Relaxed structures: Fm-3m NbC(100) on Fm-3m SrO(100)

5 cells of NbC(100) on 4 of SrO(100), with [031] along [011]; the film is strained by +2.9% and +2.9% in the plane and −0.9% along its normal. The learned potential PET-MAD placed the film on the substrate, for up to three pairs of terminations. DFT then relaxed up to 6 Å on each side of the interface, with the rest of the substrate held and the rest of the film rigid, and the same atoms of each slab alone.

The interface (30 C, 30 Nb, 28 O and 28 Sr atoms), relaxed in r2SCAN+rVV10:
116
Lattice="7.2816 0 0 0 7.2816 0 0 0 43.2" pbc="T T F"
Sr 0 0 6.815
Sr 3.64 0 6.815
Sr 0 3.641 6.815
Sr 3.64 3.641 6.815
O 1.819 1.816 6.886
O 5.46 1.816 6.886
O 1.819 5.457 6.886
O 5.46 5.457 6.886
O 3.639 0.001 9.366
O 7.28 0.001 9.366
Sr 1.821 1.822 9.365
Sr 5.462 1.822 9.365
O 3.639 3.642 9.366
O 7.28 3.642 9.366
Sr 1.821 5.463 9.365
Sr 5.462 5.463 9.365
Sr 0 0 11.947
Sr 3.641 0 11.947
O 1.82 1.82 11.947
O 5.461 1.82 11.947
Sr 0 3.641 11.947
Sr 3.641 3.641 11.947
O 1.82 5.461 11.947
O 5.461 5.461 11.947
O 0 0 14.521
O 3.641 0 14.521
Sr 1.82 1.82 14.521
Sr 5.461 1.82 14.521
O 0 3.641 14.521
O 3.641 3.641 14.521
Sr 1.82 5.461 14.521
Sr 5.461 5.461 14.521
Sr 0 0 17.095
Sr 3.641 0 17.095
O 1.82 1.82 17.095
O 5.461 1.82 17.095
Sr 0 3.641 17.095
Sr 3.641 3.641 17.095
O 1.82 5.461 17.095
O 5.461 5.461 17.095
Sr 1.823 1.818 19.589
O 0.046 0.025 19.697
O 3.615 0.04 19.693
Sr 5.462 1.819 19.679
O 0.029 3.594 19.694
O 3.599 3.611 19.69
Sr 1.823 5.457 19.679
Sr 5.462 5.458 19.656
O 5.464 5.46 22.035
O 5.454 1.832 22.085
O 1.817 5.444 22.084
Sr 3.771 0.043 22.313
Sr 7.159 3.592 22.309
Sr 3.599 3.758 22.314
Sr 0.054 7.149 22.308
O 1.837 1.784 23.011
Nb 1.843 1.773 25.036
C 4.045 1.007 25.225
C 6.939 2.517 25.227
C 2.603 3.959 25.224
C 1.093 6.853 25.228
C 5.494 5.401 25.281
Nb 6.182 0.302 25.448
Nb 4.805 3.214 25.441
Nb 0.396 4.719 25.445
Nb 3.307 6.095 25.444
C 1.85 1.764 27.417
C 6.212 0.307 27.474
Nb 3.952 1.072 27.501
Nb 7.031 2.456 27.502
C 4.773 3.217 27.471
Nb 2.545 3.864 27.5
C 0.396 4.684 27.473
Nb 5.489 5.401 27.544
C 3.306 6.123 27.472
Nb 1.161 6.944 27.503
Nb 6.231 0.31 29.682
C 4.037 1.033 29.714
Nb 1.854 1.763 29.722
C 6.947 2.492 29.715
Nb 4.752 3.214 29.681
C 2.58 3.948 29.714
Nb 0.398 4.664 29.682
C 5.492 5.403 29.727
Nb 3.303 6.143 29.681
C 1.121 6.858 29.715
C 6.22 0.306 31.915
Nb 4.036 1.034 31.915
C 1.851 1.762 31.915
Nb 6.948 2.49 31.915
C 4.764 3.218 31.915
Nb 2.579 3.946 31.915
C 0.395 4.675 31.915
Nb 5.492 5.403 31.915
C 3.308 6.131 31.915
Nb 1.123 6.859 31.915
Nb 6.222 0.307 34.098
Nb 1.853 1.763 34.098
Nb 4.766 3.22 34.098
Nb 0.397 4.676 34.098
Nb 3.309 6.132 34.098
C 4.038 1.034 34.158
C 6.95 2.49 34.158
C 2.582 3.947 34.158
C 5.494 5.403 34.158
C 1.125 6.859 34.158
Nb 4.039 1.037 36.198
Nb 6.951 2.494 36.198
Nb 2.582 3.95 36.198
Nb 5.495 5.406 36.198
Nb 1.126 6.863 36.198
C 6.225 0.305 36.393
C 1.856 1.761 36.393
C 4.768 3.218 36.393
C 0.399 4.674 36.393
C 3.312 6.13 36.393

The strained slab of Fm-3m NbC(100) alone (30 C and 30 Nb atoms), relaxed in r2SCAN+rVV10:
60
Lattice="7.2816 0 0 0 7.2816 0 0 0 25.6" pbc="T T F"
C 4.042 1.021 7.25
C 6.954 2.477 7.25
C 2.585 3.933 7.25
C 5.498 5.39 7.25
C 1.129 6.846 7.25
Nb 6.226 0.293 7.402
Nb 1.857 1.749 7.402
Nb 4.769 3.206 7.402
Nb 0.401 4.662 7.402
Nb 3.313 6.118 7.402
C 6.226 0.293 9.45
C 1.857 1.749 9.45
C 4.769 3.205 9.45
C 0.401 4.662 9.45
C 3.313 6.118 9.45
Nb 4.041 1.022 9.515
Nb 6.953 2.478 9.515
Nb 2.584 3.934 9.515
Nb 5.497 5.391 9.515
Nb 1.128 6.847 9.515
Nb 6.223 0.294 11.677
C 4.038 1.022 11.719
Nb 1.854 1.75 11.677
C 6.951 2.478 11.719
Nb 4.767 3.207 11.677
C 2.582 3.934 11.719
Nb 0.398 4.663 11.677
C 5.495 5.391 11.719
Nb 3.311 6.119 11.677
C 1.126 6.847 11.719
C 6.226 0.292 13.91
Nb 4.042 1.021 13.91
C 1.857 1.749 13.91
Nb 6.955 2.477 13.91
C 4.77 3.205 13.91
Nb 2.586 3.933 13.91
C 0.401 4.661 13.91
Nb 5.498 5.389 13.91
C 3.314 6.118 13.91
Nb 1.129 6.846 13.91
Nb 6.228 0.294 16.093
Nb 1.859 1.75 16.093
Nb 4.772 3.206 16.093
Nb 0.403 4.663 16.093
Nb 3.316 6.119 16.093
C 4.044 1.021 16.153
C 6.957 2.477 16.153
C 2.588 3.933 16.153
C 5.5 5.39 16.153
C 1.131 6.846 16.153
Nb 4.045 1.024 18.193
Nb 6.957 2.48 18.193
Nb 2.588 3.937 18.193
Nb 5.501 5.393 18.193
Nb 1.132 6.849 18.193
C 6.231 0.292 18.388
C 1.862 1.748 18.388
C 4.774 3.204 18.388
C 0.406 4.661 18.388
C 3.318 6.117 18.388
